Relaxed point defects in Mo2Mg4O9 (P-3c1)

Each is one defect in a periodic cell, named by the atoms that it adds and removes. Nearby atoms may have rearranged, and its site needn't be the most stable one. Unless it was free, the lattice is the bulk crystal's, which may come from another functional.

Mo in place of one Mg atom (Mg31Mo17O72, charge +5, atomic moments summing to 0.9 μB), loosely relaxed in r2SCAN+rVV10:
120
Lattice="10.3138 0 0 5.1569 8.932 0 0 0 13.5069" pbc="T T T"
Mg 5.188 2.968 0.228
Mg 12.872 7.409 0.233
Mg 7.723 7.477 0.229
Mg 10.318 2.985 0.255
O 8.636 0.144 1.101
O 0.939 1.348 1.129
O 3.293 2.938 1.1
O 8.428 2.984 1.124
O 6.06 4.616 1.112
O 11.245 4.618 1.122
O 3.555 5.847 1.111
O 8.694 5.844 1.102
O 5.86 7.41 1.109
O 3.475 0.141 1.165
O 6.118 1.386 1.163
O 11.034 7.41 1.167
Mo 2.639 4.444 1.878
Mo 7.713 4.526 1.877
Mo 15.428 8.89 1.874
Mo 10.312 8.931 2.075
Mg 2.576 1.445 2.526
Mg 7.696 1.514 2.522
Mg 10.357 5.971 2.521
Mg 5.148 5.959 2.61
O 9.524 1.426 3.293
O 12.044 3.072 3.292
O 9.358 4.437 3.296
O 4.031 4.456 3.326
O 7.023 5.729 3.315
O 14.73 7.698 3.318
O 1.406 0.062 3.365
O 4.38 1.421 3.355
O 7.085 3.216 3.367
O 12.135 5.658 3.368
O 9.469 7.547 3.353
O 11.932 8.9 3.357
Mg 5.209 3.051 4.195
Mg 12.926 7.364 4.194
Mg 7.645 7.455 4.195
Mo 10.312 2.978 4.424
Mo 5.155 0 4.666
Mo 10.283 0.237 4.8
Mo 12.705 4.33 4.796
Mo 7.953 4.374 4.801
O 5.848 1.514 5.572
O 3.465 3.101 5.58
O 6.146 4.282 5.586
O 8.469 5.925 5.577
O 13.526 5.937 5.588
O 11.273 7.572 5.569
O 6.108 7.652 5.587
O 8.653 8.783 5.568
O 13.84 8.847 5.58
O 11.19 1.637 5.781
O 8.711 2.888 5.779
O 11.037 4.408 5.78
Mg 5.157 5.954 6.347
Mg 7.662 1.442 6.563
Mg 2.652 1.457 6.563
Mg 10.304 6.037 6.563
Mg 5.242 3.086 7.02
Mg 12.942 7.318 7.024
Mg 7.599 7.467 7.022
Mg 10.318 2.98 7.284
O 6.801 0.068 7.899
O 4.279 1.388 7.894
O 4.225 4.618 7.891
O 6.782 5.816 7.892
O 4.469 7.431 7.891
O 9.551 7.476 7.895
O 1.708 0.15 7.996
O 9.327 1.338 7.986
O 1.922 2.941 7.982
O 7.009 2.91 7.997
O 9.386 4.657 7.983
O 11.91 5.874 8.001
Mo 5.155 0 8.653
Mo 2.588 4.475 8.846
Mo 7.724 4.468 8.842
Mo 5.16 8.921 8.844
Mg 5.16 5.955 9.205
Mg 2.576 1.485 9.357
Mg 7.732 1.49 9.358
Mg 10.318 5.953 9.36
O 3.711 0.004 10.134
O 5.883 1.251 10.135
O 3.413 3.067 10.143
O 6.138 4.501 10.133
O 3.414 5.833 10.136
O 8.528 5.886 10.146
O 5.93 7.532 10.133
O 11.034 7.675 10.135
O 13.843 8.908 10.144
O 0.798 1.383 10.157
O 8.538 3.083 10.155
O 11.292 4.455 10.152
Mg 5.189 2.986 10.935
Mg 12.884 7.411 10.934
Mg 7.713 7.466 10.938
Mg 10.314 2.975 11.012
Mo 10.295 -0.001 11.418
Mo 2.587 4.45 11.415
Mo 7.746 4.482 11.42
Mo 10.315 8.929 11.614
O 9.601 1.513 12.345
O 6.755 3.082 12.307
O 11.939 3.09 12.346
O 4.246 4.283 12.343
O 9.401 4.326 12.346
O 7.049 5.998 12.344
O 12.183 6.006 12.3
O 14.485 7.575 12.341
O 6.844 8.773 12.311
O 4.435 1.472 12.366
O 9.398 7.564 12.365
O 11.956 8.817 12.363
Mg 5.148 5.95 13.085
Mg 2.516 1.469 13.186
Mg 7.749 1.551 13.184
Mg 10.365 5.906 13.188

Mo in place of one Mg atom (Mg31Mo17O72, charge -1, atomic moments summing to 0.9 μB), loosely relaxed in r2SCAN+rVV10:
120
Lattice="10.3138 0 0 5.1569 8.932 0 0 0 13.5069" pbc="T T T"
Mg 5.181 3.005 0.296
Mg 10.321 2.995 0.275
Mg 12.883 7.436 0.287
Mg 7.705 7.456 0.306
O 8.59 0.136 1.139
O 6.073 1.376 1.137
O 6.08 4.639 1.13
O 11.25 4.635 1.135
O 8.699 5.886 1.133
O 5.839 7.425 1.14
O 11.014 7.449 1.136
O 3.464 0.155 1.155
O 0.931 1.39 1.193
O 3.311 2.943 1.178
O 8.449 2.955 1.161
O 3.521 5.831 1.154
Mo 7.786 4.459 2.039
Mo 5.125 0.01 2.099
Mo 10.277 0.04 2.054
Mo 2.574 4.444 2.055
Mg 7.596 1.491 2.444
Mg 10.364 6.044 2.445
Mg 2.58 1.43 2.505
Mg 5.187 5.966 2.51
O 9.293 1.508 3.309
O 11.951 2.976 3.28
O 6.859 3.099 3.337
O 9.528 4.544 3.283
O 11.911 8.891 3.35
O 4.35 1.43 3.369
O 4.123 4.521 3.367
O 6.973 5.74 3.359
O 12.115 5.874 3.356
O 4.425 7.609 3.352
O 9.47 7.551 3.353
O 6.77 8.86 3.357
Mg 5.139 3.051 4.269
Mg 7.688 7.366 4.268
Mg 12.961 7.445 4.254
Mo 10.224 2.939 4.359
Mo 5.15 0.001 4.649
Mo 10.337 0.179 4.626
Mo 7.895 4.333 4.617
Mo 12.785 4.433 4.647
O 5.855 1.489 5.578
O 3.481 3.102 5.574
O 6.095 4.279 5.598
O 8.467 5.916 5.576
O 13.588 5.976 5.582
O 6.13 7.592 5.59
O 11.268 7.575 5.575
O 8.667 8.778 5.583
O 13.841 8.806 5.588
O 11.156 1.616 5.696
O 8.708 2.892 5.716
O 11.078 4.362 5.656
Mg 5.192 5.949 6.273
Mg 7.698 1.387 6.511
Mg 2.658 1.486 6.504
Mg 10.272 6.007 6.48
Mg 5.212 3.026 7.01
Mg 7.678 7.442 6.997
Mg 12.928 7.393 7.003
Mg 10.327 2.964 7.184
O 6.831 0.107 7.931
O 4.229 1.389 7.924
O 4.243 4.593 7.943
O 11.935 5.834 7.944
O 9.584 7.424 7.924
O 1.677 0.148 7.956
O 9.366 1.349 7.966
O 7.04 2.937 7.962
O 1.891 2.959 7.96
O 9.397 4.603 7.955
O 6.801 5.836 7.95
O 4.446 7.424 7.952
Mo 10.314 8.926 8.837
Mo 2.598 4.48 8.851
Mo 7.725 4.467 8.851
Mo 5.169 8.907 8.854
Mg 5.166 5.95 9.227
Mg 2.574 1.499 9.277
Mg 7.749 1.491 9.28
Mg 10.318 5.939 9.266
O 3.541 0.005 10.124
O 5.965 1.398 10.125
O 6.109 4.462 10.14
O 11.288 4.452 10.146
O 3.407 5.875 10.141
O 5.977 7.514 10.146
O 11.124 7.528 10.123
O 8.706 0.017 10.154
O 11.114 1.396 10.152
O 3.378 3.067 10.154
O 8.553 3.076 10.152
O 8.564 5.854 10.151
Mg 5.156 2.975 11.008
Mg 10.318 2.976 11.03
Mg 7.746 7.442 11.004
Mg 12.896 7.449 10.997
Mo 5.158 0.003 11.402
Mo 2.585 4.478 11.424
Mo 7.728 4.468 11.422
Mo 5.167 8.922 11.426
O 4.454 1.515 12.325
O 6.789 3.079 12.336
O 4.245 4.322 12.342
O 7.028 5.984 12.321
O 12.167 5.988 12.323
O 9.357 7.577 12.319
O 14.512 7.561 12.328
O 6.836 8.802 12.341
O 11.975 8.785 12.317
O 9.618 1.514 12.36
O 11.946 3.097 12.36
O 9.4 4.319 12.355
Mg 2.602 1.495 13.205
Mg 7.738 1.462 13.189
Mg 5.163 5.963 13.234
Mg 10.29 5.975 13.192

Mo in place of one O atom (Mg32Mo17O71, charge +2, atomic moments summing to 1.8 μB), loosely relaxed in r2SCAN+rVV10:
120
Lattice="10.3138 0 0 5.1569 8.932 0 0 0 13.5069" pbc="T T T"
Mo 0.094 0.161 0.104
Mg 5.158 2.996 0.301
Mg 10.234 3.134 0.256
Mg 7.818 7.417 0.32
Mg 12.836 7.405 0.28
O 8.565 0.094 1.102
O 5.897 7.366 1.099
O 3.497 0.155 1.196
O 6.099 1.387 1.184
O 3.246 2.922 1.16
O 8.43 2.955 1.179
O 6.058 4.601 1.199
O 11.235 4.625 1.16
O 3.522 5.847 1.199
O 8.709 5.803 1.164
O 11.001 7.421 1.166
Mo 5.182 0.006 2.087
Mo 2.579 4.462 2.085
Mo 7.711 4.47 2.095
Mo 0.044 0.076 2.266
Mg 2.642 1.481 2.534
Mg 7.763 1.476 2.49
Mg 5.153 6.004 2.514
Mg 10.304 5.951 2.499
O 4.376 1.395 3.391
O 12.059 3.045 3.355
O 6.974 3.053 3.39
O 4.193 4.476 3.371
O 9.329 4.467 3.38
O 12.078 5.841 3.374
O 6.931 5.905 3.387
O 9.517 7.552 3.373
O 11.962 8.922 3.388
O 1.559 0.079 3.498
O 9.515 1.336 3.505
O 4.436 7.57 3.569
Mg 5.179 2.983 4.237
Mg 12.884 7.411 4.238
Mg 7.765 7.465 4.247
Mg 10.299 3.001 4.251
Mo 5.182 0.003 4.666
Mo 2.582 4.45 4.66
Mo 7.73 4.49 4.666
Mo 15.444 8.902 4.965
O 5.859 1.521 5.582
O 3.54 3.093 5.562
O 8.715 3.128 5.595
O 6.074 4.313 5.567
O 11.232 4.314 5.585
O 8.446 6 5.586
O 13.583 5.973 5.58
O 11.293 7.559 5.586
O 8.667 8.777 5.578
O 11.032 1.484 5.661
O 6.106 7.557 5.688
O 13.791 8.83 5.7
Mg 10.314 5.96 6.445
Mg 2.663 1.491 6.471
Mg 7.676 1.596 6.472
Mg 5.124 5.858 6.476
Mg 5.15 2.969 7.066
Mg 10.333 3.071 7.059
Mg 7.801 7.399 7.079
Mg 12.808 7.417 7.075
O 1.674 0.141 7.835
O 9.358 1.424 7.848
O 4.435 7.403 7.845
O 6.812 0.17 7.912
O 4.196 1.367 7.914
O 1.89 2.95 7.913
O 7.018 2.964 7.923
O 4.246 4.6 7.918
O 9.395 4.635 7.93
O 6.767 5.824 7.904
O 11.93 5.819 7.934
O 9.63 7.417 7.925
Mo 10.287 0.017 8.62
Mo 5.162 0.001 8.84
Mo 2.58 4.464 8.848
Mo 7.742 4.473 8.845
Mg 2.594 1.498 9.242
Mg 5.17 5.945 9.236
Mg 7.713 1.51 9.25
Mg 10.315 5.951 9.263
O 11.082 1.391 10.01
O 6.081 7.566 9.996
O 13.812 8.871 9.972
O 3.55 0.025 10.134
O 5.953 1.409 10.119
O 3.382 3.073 10.138
O 8.542 3.065 10.125
O 11.282 4.449 10.122
O 6.131 4.487 10.131
O 3.414 5.858 10.126
O 8.534 5.881 10.118
O 11.125 7.531 10.119
Mg 5.167 2.995 11.003
Mg 10.316 2.962 10.998
Mg 12.89 7.432 10.988
Mg 7.78 7.458 11.035
Mo 5.146 8.858 11.081
Mo 5.185 0.001 11.402
Mo 7.745 4.485 11.409
Mo 12.888 4.472 11.419
O 4.534 1.535 12.341
O 6.782 3.141 12.339
O 11.933 3.089 12.323
O 9.414 4.361 12.314
O 7.031 6.002 12.32
O 12.182 5.983 12.326
O 9.378 7.584 12.342
O 14.524 7.568 12.319
O 12 8.795 12.301
O 9.573 1.548 12.371
O 4.23 4.312 12.355
O 6.886 8.858 12.412
Mg 2.737 1.555 13.133
Mg 7.657 1.521 13.209
Mg 5.174 5.912 13.206
Mg 10.319 5.98 13.197

Mo in place of one O atom (Mg32Mo17O71, charge +4), loosely relaxed in r2SCAN+rVV10:
120
Lattice="10.3138 0 0 5.1569 8.932 0 0 0 13.5069" pbc="T T T"
Mo 1.497 1.169 0.291
Mg 9.904 3.375 0.348
Mg 7.783 7.297 0.341
Mg 4.767 2.831 0.409
Mg 12.839 7.468 0.38
O 8.66 0.142 1.112
O 5.872 7.202 1.132
O 10.905 7.419 1.137
O 3.318 0.17 1.213
O 5.996 1.353 1.208
O 2.75 2.766 1.199
O 8.257 2.892 1.204
O 5.906 4.435 1.235
O 11.1 4.674 1.164
O 8.568 5.709 1.253
O 3.404 5.8 1.273
Mo 5.321 8.916 1.742
Mo 12.749 4.47 2.133
Mo 10.221 8.922 2.082
Mo 7.555 4.409 2.159
Mg 10.173 5.913 2.525
Mg 7.791 1.384 2.555
Mg 5.036 5.943 2.562
Mg 2.537 1.457 2.806
O 9.635 1.223 3.346
O 11.865 8.844 3.343
O 6.587 8.858 3.34
O 4.322 1.382 3.421
O 4.105 4.345 3.362
O 9.257 4.349 3.397
O 11.924 5.799 3.424
O 9.425 7.531 3.374
O 6.969 2.97 3.457
O 12.02 3.078 3.481
O 6.776 5.795 3.462
O 14.674 7.57 3.53
Mg 7.649 7.417 4.209
Mg 12.813 7.387 4.227
Mg 5.154 2.95 4.27
Mg 10.246 2.899 4.278
Mo 7.727 4.448 4.711
Mo 12.87 4.469 4.71
Mo 10.281 8.899 4.666
Mo 15.346 8.863 4.791
O 11.015 1.404 5.6
O 5.828 1.455 5.575
O 3.535 3.115 5.618
O 6.069 4.232 5.63
O 11.225 4.273 5.632
O 8.444 5.971 5.556
O 13.601 5.99 5.578
O 11.246 7.535 5.612
O 6.058 7.571 5.64
O 8.592 8.744 5.571
O 8.699 3.055 5.656
O 13.746 8.84 5.676
Mg 2.619 1.505 6.338
Mg 5.18 5.855 6.436
Mg 10.316 5.914 6.427
Mg 7.628 1.556 6.484
Mg 7.776 7.4 7.008
Mg 12.782 7.449 7.048
Mg 5.13 2.984 7.061
Mg 10.306 3.075 7.067
O 4.219 1.365 7.844
O 1.634 0.122 7.92
O 6.871 0.211 7.949
O 1.855 2.983 7.916
O 4.258 4.645 7.947
O 9.394 4.709 7.888
O 11.944 5.836 7.933
O 6.753 5.898 7.909
O 9.469 1.408 8.012
O 7.019 2.966 7.982
O 4.402 7.52 7.955
O 9.587 7.482 8.008
Mo 5.185 0.023 8.821
Mo 2.607 4.489 8.836
Mo 7.746 4.485 8.807
Mo 5.173 8.929 8.759
Mg 2.61 1.522 9.014
Mg 5.217 6.011 9.293
Mg 10.357 5.992 9.284
Mg 7.784 1.537 9.356
O 5.965 1.382 10.116
O 8.707 3.148 10.065
O 11.359 4.537 10.144
O 6.154 4.557 10.141
O 3.456 5.916 10.138
O 8.542 5.891 10.073
O 11.307 7.608 10.087
O 3.524 0.18 10.198
O 3.399 3.003 10.152
O 5.906 7.726 10.189
O 8.955 0.188 10.272
O 0.978 1.305 10.334
Mg 7.763 7.44 10.945
Mg 5.251 3.014 11.006
Mg 10.402 3.039 11.022
Mg 13.04 7.536 10.994
Mo 7.786 4.469 11.381
Mo 2.658 4.558 11.428
Mo 10.419 8.878 11.427
Mg 2.805 1.567 11.485
Mo 0.103 0.074 11.767
O 6.963 3.059 12.193
O 12.067 3.123 12.247
O 9.466 7.534 12.239
O 4.582 1.519 12.336
O 9.48 4.473 12.289
O 7.096 5.985 12.323
O 12.304 6.059 12.349
O 12.09 8.819 12.335
O 4.292 4.282 12.383
O 14.661 7.585 12.393
O 7.06 8.694 12.465
O 9.83 1.722 12.64
Mg 5.282 5.804 13.245
Mg 10.444 6.004 13.173
Mg 7.665 1.51 13.317

Mo in place of one O atom (Mg32Mo17O71, charge +6), loosely relaxed in r2SCAN+rVV10:
120
Lattice="10.3138 0 0 5.1569 8.932 0 0 0 13.5069" pbc="T T T"
Mo 1.217 1.425 0.204
Mg 9.641 3.586 0.347
Mg 7.754 7.281 0.297
Mg 12.983 7.415 0.299
Mg 4.77 2.895 0.357
O 8.61 0.129 1.139
O 5.862 7.276 1.124
O 11.046 7.378 1.115
O 5.96 1.326 1.161
O 2.829 2.661 1.16
O 8.155 2.858 1.236
O 5.891 4.473 1.243
O 11.09 4.591 1.159
O 8.593 5.659 1.245
O 3.424 5.728 1.252
O 8.675 8.867 1.285
Mo 0.123 0.026 1.754
Mo 10.329 8.837 1.908
Mo 12.745 4.417 2.114
Mo 7.511 4.398 2.197
Mg 7.788 1.372 2.608
Mg 10.169 5.863 2.57
Mg 5.03 5.952 2.562
Mg 2.635 1.402 2.758
O 4.107 4.304 3.342
O 6.609 8.875 3.326
O 4.45 1.203 3.437
O 9.63 1.205 3.355
O 9.231 4.329 3.407
O 11.954 5.786 3.398
O 9.565 7.601 3.431
O 11.749 8.854 3.397
O 6.958 2.948 3.485
O 1.757 3.021 3.452
O 6.791 5.81 3.456
O 4.362 7.549 3.569
Mg 5.143 2.911 4.248
Mg 7.681 7.417 4.159
Mg 12.817 7.382 4.203
Mg 10.268 2.881 4.262
Mo 7.723 4.442 4.748
Mo 2.571 4.451 4.696
Mo 15.356 8.836 4.795
Mo 10.273 8.879 4.887
O 8.465 5.994 5.546
O 5.854 1.403 5.643
O 10.991 1.397 5.603
O 3.561 3.088 5.598
O 6.067 4.216 5.623
O 11.243 4.252 5.597
O 13.597 5.974 5.568
O 6.101 7.577 5.637
O 8.615 8.792 5.62
O 8.711 3.063 5.669
O 11.231 7.533 5.652
O 13.748 8.825 5.674
Mg 2.549 1.581 6.393
Mg 5.183 5.856 6.425
Mg 10.309 5.852 6.466
Mg 7.713 1.554 6.551
Mg 7.752 7.374 7.048
Mg 5.127 3.007 7.103
Mg 10.305 3.058 7.07
Mg 12.84 7.427 7.095
O 1.635 0.128 7.935
O 4.218 1.37 7.854
O 1.854 2.965 7.897
O 4.248 4.652 7.943
O 9.388 4.689 7.888
O 11.924 5.827 7.902
O 6.729 5.882 7.892
O 6.872 0.187 7.954
O 9.449 1.405 8.009
O 7.013 2.957 7.979
O 4.427 7.528 7.963
O 9.585 7.487 7.986
Mo 0.018 0.013 8.767
Mo 5.185 0.022 8.824
Mo 2.605 4.49 8.812
Mo 7.736 4.489 8.794
Mg 2.606 1.524 9.045
Mg 5.211 6.031 9.299
Mg 10.34 5.99 9.282
Mg 7.779 1.546 9.371
O 8.505 5.922 10.042
O 5.969 1.382 10.118
O 8.686 3.168 10.068
O 11.377 4.54 10.121
O 6.136 4.561 10.129
O 13.739 5.942 10.101
O 11.268 7.596 10.097
O 3.528 0.182 10.21
O 3.385 3.003 10.155
O 5.902 7.75 10.21
O 8.95 0.194 10.269
O 0.945 1.32 10.343
Mg 5.255 3.01 10.987
Mg 10.391 3.078 11.012
Mg 7.755 7.472 10.961
Mg 13.027 7.546 10.969
Mo 7.76 4.501 11.351
Mo 2.68 4.568 11.392
Mo 10.422 8.892 11.427
Mg 2.806 1.568 11.519
Mo 0.072 0.088 11.769
O 6.965 3.096 12.201
O 12.048 3.163 12.238
O 9.477 4.553 12.219
O 4.599 1.531 12.339
O 4.302 4.301 12.343
O 7.074 6.033 12.307
O 12.328 6.066 12.332
O 9.451 7.565 12.279
O 12.085 8.818 12.333
O 14.64 7.59 12.406
O 7.069 8.87 12.543
O 9.746 1.78 12.67
Mg 10.493 6.019 13.094
Mg 5.283 5.829 13.224
Mg 7.68 1.505 13.289

Mo in place of one O atom (Mg32Mo17O71, charge +3, atomic moments summing to 0.9 μB), loosely relaxed in r2SCAN+rVV10:
120
Lattice="10.3138 0 0 5.1569 8.932 0 0 0 13.5069" pbc="T T T"
Mo 1.491 1.169 0.294
Mg 9.915 3.366 0.338
Mg 7.773 7.308 0.334
Mg 12.871 7.47 0.348
Mg 4.773 2.834 0.399
O 8.654 0.154 1.108
O 5.877 7.202 1.137
O 10.922 7.422 1.138
O 3.33 0.17 1.225
O 6 1.358 1.206
O 2.771 2.779 1.207
O 8.262 2.905 1.2
O 5.909 4.444 1.234
O 11.101 4.67 1.167
O 8.574 5.722 1.249
O 3.399 5.807 1.281
Mo 5.319 8.92 1.74
Mo 12.756 4.472 2.137
Mo 10.231 8.922 2.083
Mo 7.557 4.418 2.154
Mg 7.793 1.389 2.548
Mg 10.179 5.915 2.524
Mg 5.04 5.95 2.559
Mg 2.545 1.459 2.806
O 9.635 1.23 3.341
O 11.877 8.846 3.347
O 6.594 8.862 3.345
O 4.333 1.387 3.423
O 4.11 4.347 3.365
O 9.256 4.36 3.396
O 11.923 5.797 3.435
O 9.439 7.531 3.377
O 6.967 2.977 3.453
O 12.018 3.078 3.482
O 6.784 5.81 3.457
O 14.673 7.567 3.529
Mg 7.661 7.425 4.211
Mg 12.819 7.388 4.239
Mg 10.241 2.904 4.278
Mg 5.157 2.953 4.275
Mo 7.721 4.457 4.71
Mo 12.87 4.464 4.718
Mo 10.295 8.906 4.671
Mo 15.352 8.862 4.786
O 11.008 1.414 5.588
O 5.852 1.462 5.577
O 3.528 3.097 5.619
O 6.06 4.256 5.628
O 11.222 4.273 5.638
O 8.446 5.976 5.558
O 13.604 5.979 5.579
O 11.257 7.54 5.621
O 6.068 7.574 5.63
O 8.608 8.748 5.566
O 8.691 3.066 5.651
O 13.748 8.834 5.662
Mg 2.602 1.484 6.355
Mg 10.32 5.92 6.438
Mg 7.664 1.547 6.506
Mg 5.17 5.891 6.474
Mg 7.768 7.422 7.019
Mg 5.134 2.986 7.056
Mg 10.295 3.061 7.071
Mg 12.821 7.451 7.082
O 4.234 1.37 7.849
O 1.673 0.141 7.87
O 1.849 2.984 7.916
O 9.391 4.705 7.892
O 11.944 5.832 7.938
O 6.763 5.899 7.91
O 6.867 0.206 7.95
O 9.43 1.397 7.953
O 7.012 2.97 7.984
O 4.255 4.632 7.951
O 4.401 7.497 7.952
O 9.592 7.477 8.007
Mo 0.043 0.028 8.769
Mo 5.188 0.022 8.823
Mo 2.605 4.48 8.841
Mo 7.738 4.486 8.81
Mg 2.607 1.511 9.005
Mg 7.799 1.524 9.346
Mg 5.205 6.041 9.283
Mg 10.354 5.988 9.288
O 5.975 1.381 10.118
O 8.699 3.146 10.066
O 11.346 4.523 10.143
O 6.143 4.57 10.141
O 3.45 5.898 10.144
O 8.539 5.894 10.077
O 11.309 7.6 10.092
O 3.524 0.172 10.192
O 3.393 2.989 10.154
O 5.905 7.721 10.192
O 8.948 0.178 10.283
O 0.956 1.299 10.296
Mg 5.243 3.013 11.001
Mg 10.392 3.018 11.021
Mg 7.747 7.443 10.955
Mg 13.05 7.527 11.003
Mo 2.646 4.546 11.427
Mo 7.78 4.471 11.381
Mo 10.417 8.878 11.425
Mg 2.783 1.538 11.481
Mo 0.07 0.052 11.766
O 6.954 3.06 12.193
O 12.061 3.102 12.243
O 9.465 7.532 12.241
O 4.571 1.517 12.33
O 9.474 4.473 12.289
O 7.095 5.981 12.328
O 12.278 6.039 12.346
O 12.081 8.822 12.335
O 4.283 4.275 12.386
O 14.612 7.52 12.415
O 7.066 8.701 12.466
O 9.818 1.728 12.635
Mg 5.264 5.83 13.225
Mg 10.433 6.006 13.182
Mg 7.682 1.51 13.309

Mo in place of one O atom (Mg32Mo17O71, charge +1, atomic moments summing to 1 μB), loosely relaxed in r2SCAN+rVV10:
120
Lattice="10.3138 0 0 5.1569 8.932 0 0 0 13.5069" pbc="T T T"
Mo 0.096 0.154 0.139
Mg 5.152 2.99 0.307
Mg 10.241 3.116 0.26
Mg 7.814 7.418 0.323
Mg 12.835 7.406 0.288
O 8.558 0.094 1.109
O 5.906 7.35 1.106
O 3.5 0.156 1.187
O 6.099 1.384 1.181
O 3.239 2.924 1.151
O 8.43 2.949 1.175
O 6.06 4.592 1.197
O 11.229 4.622 1.158
O 3.525 5.845 1.189
O 8.71 5.802 1.165
O 10.998 7.415 1.166
Mo 5.177 0.003 2.094
Mo 7.716 4.465 2.098
Mo 12.891 4.473 2.088
Mo 0.048 0.052 2.317
Mg 2.645 1.492 2.523
Mg 7.772 1.471 2.494
Mg 10.303 5.947 2.503
Mg 5.151 5.998 2.517
O 12.069 3.06 3.348
O 4.38 1.402 3.386
O 6.97 3.05 3.388
O 4.198 4.46 3.365
O 9.342 4.45 3.378
O 6.937 5.895 3.379
O 12.078 5.857 3.374
O 9.505 7.543 3.371
O 11.947 8.929 3.38
O 1.593 0.106 3.496
O 9.515 1.337 3.51
O 4.409 7.539 3.542
Mg 5.18 2.982 4.244
Mg 12.893 7.439 4.247
Mg 7.748 7.466 4.245
Mg 10.317 2.978 4.269
Mo 5.17 0 4.662
Mo 2.585 4.467 4.657
Mo 7.74 4.484 4.663
Mo 5.14 8.896 5
O 5.853 1.519 5.586
O 3.538 3.101 5.565
O 8.704 3.129 5.597
O 6.078 4.313 5.568
O 11.238 4.33 5.581
O 8.455 5.993 5.578
O 13.591 5.975 5.579
O 11.274 7.556 5.579
O 8.661 8.786 5.576
O 11.02 1.555 5.687
O 6.14 7.521 5.661
O 13.732 8.826 5.686
Mg 10.316 5.958 6.444
Mg 2.626 1.502 6.454
Mg 7.685 1.571 6.462
Mg 5.139 5.87 6.464
Mg 10.339 3.043 7.045
Mg 5.146 2.968 7.056
Mg 7.785 7.409 7.061
Mg 12.825 7.443 7.051
O 1.679 0.148 7.836
O 4.441 7.398 7.849
O 6.8 0.166 7.922
O 4.191 1.367 7.91
O 9.344 1.424 7.866
O 1.893 2.966 7.923
O 7.017 2.964 7.921
O 4.248 4.605 7.915
O 9.403 4.625 7.928
O 6.777 5.822 7.905
O 11.939 5.839 7.931
O 9.616 7.417 7.923
Mo 10.289 0.018 8.618
Mo 5.155 0 8.837
Mo 7.745 4.472 8.839
Mo 12.895 4.474 8.846
Mg 2.592 1.498 9.234
Mg 7.71 1.51 9.248
Mg 5.175 5.95 9.233
Mg 10.316 5.955 9.255
O 11.09 1.394 10.017
O 6.083 7.569 10
O 13.807 8.879 9.984
O 3.546 0.029 10.137
O 5.949 1.413 10.118
O 3.388 3.076 10.132
O 8.544 3.063 10.127
O 6.132 4.486 10.128
O 11.28 4.459 10.123
O 3.42 5.864 10.128
O 8.539 5.879 10.12
O 11.122 7.531 10.122
Mg 5.166 2.996 11.005
Mg 10.319 2.96 11
Mg 12.893 7.435 10.992
Mg 7.775 7.46 11.037
Mo 5.153 8.863 11.096
Mo 5.186 0.003 11.401
Mo 7.743 4.484 11.407
Mo 12.891 4.47 11.414
O 4.527 1.536 12.339
O 6.784 3.136 12.335
O 11.935 3.089 12.314
O 9.415 4.355 12.314
O 7.033 5.998 12.32
O 12.183 5.983 12.327
O 9.379 7.578 12.339
O 14.526 7.564 12.324
O 12.002 8.797 12.302
O 9.576 1.547 12.377
O 4.234 4.315 12.352
O 6.885 8.847 12.411
Mg 2.724 1.546 13.135
Mg 7.661 1.518 13.216
Mg 5.177 5.914 13.211
Mg 10.32 5.974 13.203
